Relaxed crystal structures

Mg16Sn15AsO48 (R3), relaxed in r2SCANh:
{"group": "R3", "cell": {"a": 10.475, "c": 28.136}, "sites": [["Mg", "3a", 0, 0, 0], ["Mg", "3a", 0, 0, 0.143], ["Mg", "3a", 0, 0, 0.4968], ["Mg", "3a", 0, 0, 0.6431], ["Mg", "9b", 0.0015, 0.4987, 0.6426], ["Mg", "9b", 0.0017, 0.4994, 0.9995], ["Mg", "9b", 0.1674, 0.3348, 0.4769], ["Mg", "9b", 0.1667, 0.8329, 0.8329], ["Sn", "3a", 0, 0, 0.2474], ["Sn", "3a", 0, 0, 0.7474], ["Sn", "3a", 0, 0, 0.8954], ["Sn", "9b", 0.0006, 0.5016, 0.2477], ["Sn", "9b", 0.1659, 0.3337, 0.2285], ["Sn", "9b", 0.1665, 0.3372, 0.0814], ["Sn", "9b", 0.1657, 0.8319, 0.7286], ["As", "3a", 0, 0, 0.3931], ["O", "9b", 0.0008, 0.3504, 0.1976], ["O", "9b", 0.0015, 0.8497, 0.6971], ["O", "9b", 0.0034, 0.3514, 0.697], ["O", "9b", 0.0036, 0.8516, 0.197], ["O", "9b", 0.0148, 0.8303, 0.5308], ["O", "9b", 0.016, 0.6799, 0.7785], ["O", "9b", 0.0171, 0.1817, 0.2788], ["O", "9b", 0.0177, 0.6833, 0.2795], ["O", "9b", 0.0193, 0.182, 0.7791], ["O", "9b", 0.0186, 0.8285, 0.0302], ["O", "9b", 0.1521, 0.0049, 0.9461], ["O", "9b", 0.1544, 0.0012, 0.4472], ["O", "9b", 0.1633, 0.482, 0.2793], ["O", "9b", 0.1648, 0.4824, 0.7786], ["O", "9b", 0.1673, 0.1511, 0.3642], ["O", "9b", 0.1688, 0.6836, 0.5307]]}

Mg16Sn15O45(NO3) (R3), relaxed in r2SCANh:
{"group": "R3", "cell": {"a": 10.441, "c": 28.282}, "sites": [["Mg", "3a", 0, 0, 0], ["Mg", "3a", 0, 0, 0.1416], ["Mg", "3a", 0, 0, 0.4891], ["Mg", "3a", 0, 0, 0.6424], ["Mg", "9b", 0.0066, 0.4978, 0.6402], ["Mg", "9b", 0.1611, 0.3336, 0.3305], ["Mg", "9b", 0.1663, 0.8317, 0.8319], ["Mg", "9b", 0.168, 0.3378, 0.4772], ["Sn", "3a", 0, 0, 0.2457], ["Sn", "3a", 0, 0, 0.7462], ["Sn", "3a", 0, 0, 0.8951], ["Sn", "9b", 0.0016, 0.5052, 0.2473], ["Sn", "9b", 0.163, 0.8281, 0.7281], ["Sn", "9b", 0.1639, 0.3346, 0.2272], ["Sn", "9b", 0.1646, 0.3458, 0.0828], ["N", "3a", 0, 0, 0.3691], ["O", "9b", 0.0008, 0.1633, 0.4514], ["O", "9b", 0.0034, 0.3511, 0.6964], ["O", "9b", 0.0027, 0.6488, 0.9462], ["O", "9b", 0.0057, 0.8526, 0.1956], ["O", "9b", 0.0108, 0.6756, 0.7766], ["O", "9b", 0.0149, 0.1811, 0.2774], ["O", "9b", 0.0149, 0.8293, 0.531], ["O", "9b", 0.0197, 0.3394, 0.5322], ["O", "9b", 0.0228, 0.1826, 0.7784], ["O", "9b", 0.0267, 0.8245, 0.0295], ["O", "9b", 0.1299, 0.1211, 0.3609], ["O", "9b", 0.1522, 0.1518, 0.6962], ["O", "9b", 0.1531, 0.0106, 0.9466], ["O", "9b", 0.1626, 0.4822, 0.2789], ["O", "9b", 0.1673, 0.6812, 0.5307], ["O", "9b", 0.1676, 0.4829, 0.777]]}

Mg16Sn15RuO48 (R3), relaxed in r2SCANh:
{"group": "R3", "cell": {"a": 10.482, "c": 28.098}, "sites": [["Mg", "3a", 0, 0, 0], ["Mg", "3a", 0, 0, 0.1435], ["Mg", "3a", 0, 0, 0.4999], ["Mg", "3a", 0, 0, 0.6434], ["Mg", "9b", 0.0006, 0.4998, 0.6435], ["Mg", "9b", 0.0011, 0.5016, 0.9999], ["Mg", "9b", 0.1659, 0.3334, 0.8335], ["Mg", "9b", 0.1679, 0.3365, 0.4763], ["Sn", "3a", 0, 0, 0.2479], ["Sn", "3a", 0, 0, 0.3957], ["Sn", "3a", 0, 0, 0.8952], ["Sn", "9b", 0.0002, 0.5004, 0.7478], ["Sn", "9b", 0.0024, 0.5008, 0.396], ["Sn", "9b", 0.1664, 0.3335, 0.5811], ["Sn", "9b", 0.1662, 0.8326, 0.2288], ["Ru", "3a", 0, 0, 0.7441], ["O", "9b", 0.0001, 0.1492, 0.6978], ["O", "9b", 0.002, 0.6509, 0.1972], ["O", "9b", 0.0033, 0.1518, 0.1975], ["O", "9b", 0.0035, 0.6523, 0.6975], ["O", "9b", 0.014, 0.1846, 0.031], ["O", "9b", 0.0148, 0.1844, 0.5307], ["O", "9b", 0.0173, 0.8356, 0.2793], ["O", "9b", 0.017, 0.8423, 0.7782], ["O", "9b", 0.018, 0.3369, 0.7796], ["O", "9b", 0.0187, 0.3365, 0.2795], ["O", "9b", 0.1515, 0.1487, 0.9459], ["O", "9b", 0.1518, 0.1498, 0.4459], ["O", "9b", 0.1634, 0.6811, 0.2794], ["O", "9b", 0.1628, 0.6826, 0.7797], ["O", "9b", 0.1689, 0.4847, 0.5308], ["O", "9b", 0.1697, 0.485, 0.0307]]}

Mg16MnSn15O48 (R3), relaxed in r2SCANh:
{"group": "R3", "cell": {"a": 10.458, "c": 28.077}, "sites": [["Mg", "3a", 0, 0, 0], ["Mg", "3a", 0, 0, 0.1431], ["Mg", "3a", 0, 0, 0.4993], ["Mg", "3a", 0, 0, 0.6437], ["Mg", "9b", 0.0002, 0.5015, 0.1434], ["Mg", "9b", 0.0006, 0.4983, 0.6432], ["Mg", "9b", 0.0061, 0.5031, 0.0009], ["Mg", "9b", 0.1663, 0.3339, 0.8331], ["Mn", "3a", 0, 0, 0.3998], ["Sn", "3a", 0, 0, 0.2481], ["Sn", "3a", 0, 0, 0.7477], ["Sn", "3a", 0, 0, 0.8954], ["Sn", "9b", 0.0002, 0.4994, 0.8958], ["Sn", "9b", 0.0006, 0.5016, 0.248], ["Sn", "9b", 0.1668, 0.8326, 0.7289], ["Sn", "9b", 0.1694, 0.3402, 0.0807], ["O", "9b", 0.0013, 0.8492, 0.6976], ["O", "9b", 0.0021, 0.1452, 0.4448], ["O", "9b", 0.0032, 0.3514, 0.6971], ["O", "9b", 0.0027, 0.8512, 0.1974], ["O", "9b", 0.0035, 0.3526, 0.197], ["O", "9b", 0.014, 0.8299, 0.5307], ["O", "9b", 0.0169, 0.1818, 0.2792], ["O", "9b", 0.0174, 0.6833, 0.2799], ["O", "9b", 0.0177, 0.182, 0.7793], ["O", "9b", 0.0179, 0.6806, 0.7793], ["O", "9b", 0.0177, 0.8284, 0.0302], ["O", "9b", 0.152, 0.0039, 0.946], ["O", "9b", 0.1612, 0.4821, 0.7789], ["O", "9b", 0.1635, 0.4823, 0.2794], ["O", "9b", 0.1652, 0.1497, 0.3667], ["O", "9b", 0.1684, 0.6835, 0.5308]]}

Mg16RhSn15O48 (R3), relaxed in r2SCANh:
{"group": "R3", "cell": {"a": 10.479, "c": 28.089}, "sites": [["Mg", "3a", 0, 0, 0], ["Mg", "3a", 0, 0, 0.1434], ["Mg", "3a", 0, 0, 0.4998], ["Mg", "3a", 0, 0, 0.6431], ["Mg", "9b", 0.0001, 0.4991, 0.1431], ["Mg", "9b", 0.0031, 0.5009, 0.5005], ["Mg", "9b", 0.1663, 0.3341, 0.3331], ["Mg", "9b", 0.1657, 0.8307, 0.9767], ["Rh", "3a", 0, 0, 0.8994], ["Sn", "3a", 0, 0, 0.2475], ["Sn", "3a", 0, 0, 0.3953], ["Sn", "3a", 0, 0, 0.748], ["Sn", "9b", 0.0003, 0.4997, 0.3956], ["Sn", "9b", 0.0003, 0.5009, 0.7478], ["Sn", "9b", 0.1668, 0.8329, 0.2288], ["Sn", "9b", 0.1684, 0.3372, 0.5804], ["O", "9b", 0.0018, 0.1495, 0.9453], ["O", "9b", 0.0023, 0.8504, 0.1974], ["O", "9b", 0.0035, 0.3515, 0.197], ["O", "9b", 0.0028, 0.8513, 0.6973], ["O", "9b", 0.0035, 0.3524, 0.697], ["O", "9b", 0.0142, 0.8299, 0.0305], ["O", "9b", 0.0162, 0.8293, 0.5302], ["O", "9b", 0.0172, 0.1818, 0.7791], ["O", "9b", 0.018, 0.1817, 0.2792], ["O", "9b", 0.0184, 0.6811, 0.2792], ["O", "9b", 0.0178, 0.6826, 0.7795], ["O", "9b", 0.1518, 0.0034, 0.4457], ["O", "9b", 0.1619, 0.4821, 0.2789], ["O", "9b", 0.1636, 0.4823, 0.7792], ["O", "9b", 0.1687, 0.6838, 0.0306], ["O", "9b", 0.174, 0.1589, 0.8653]]}

Mg16InSn15O48 (R3), relaxed in r2SCANh:
{"group": "R3", "cell": {"a": 10.506, "c": 28.143}, "sites": [["Mg", "3a", 0, 0, 0], ["Mg", "3a", 0, 0, 0.1439], ["Mg", "3a", 0, 0, 0.4993], ["Mg", "3a", 0, 0, 0.6437], ["Mg", "9b", 0.1666, 0.8323, 0.4773], ["Mg", "9b", 0.1672, 0.8325, 0.3337], ["Mg", "9b", 0.1666, 0.8331, 0.8338], ["Mg", "9b", 0.1665, 0.833, 0.9771], ["In", "3a", 0, 0, 0.3941], ["Sn", "3a", 0, 0, 0.2482], ["Sn", "3a", 0, 0, 0.7482], ["Sn", "3a", 0, 0, 0.896], ["Sn", "9b", 0.0001, 0.4997, 0.2482], ["Sn", "9b", 0.0001, 0.4997, 0.3962], ["Sn", "9b", 0.1663, 0.8327, 0.2294], ["Sn", "9b", 0.1666, 0.833, 0.0817], ["O", "9b", 0.0027, 0.3505, 0.1981], ["O", "9b", 0.0029, 0.351, 0.698], ["O", "9b", 0.0029, 0.8513, 0.1979], ["O", "9b", 0.0039, 0.8521, 0.6978], ["O", "9b", 0.0141, 0.8313, 0.0314], ["O", "9b", 0.0153, 0.8305, 0.5312], ["O", "9b", 0.0178, 0.1813, 0.7798], ["O", "9b", 0.0185, 0.1817, 0.2798], ["O", "9b", 0.0177, 0.6809, 0.2795], ["O", "9b", 0.0189, 0.6824, 0.7799], ["O", "9b", 0.1516, 0.0027, 0.9463], ["O", "9b", 0.1556, 0.0044, 0.448], ["O", "9b", 0.162, 0.6859, 0.0305], ["O", "9b", 0.1638, 0.482, 0.2797], ["O", "9b", 0.1637, 0.4822, 0.7798], ["O", "9b", 0.1699, 0.6848, 0.5312]]}
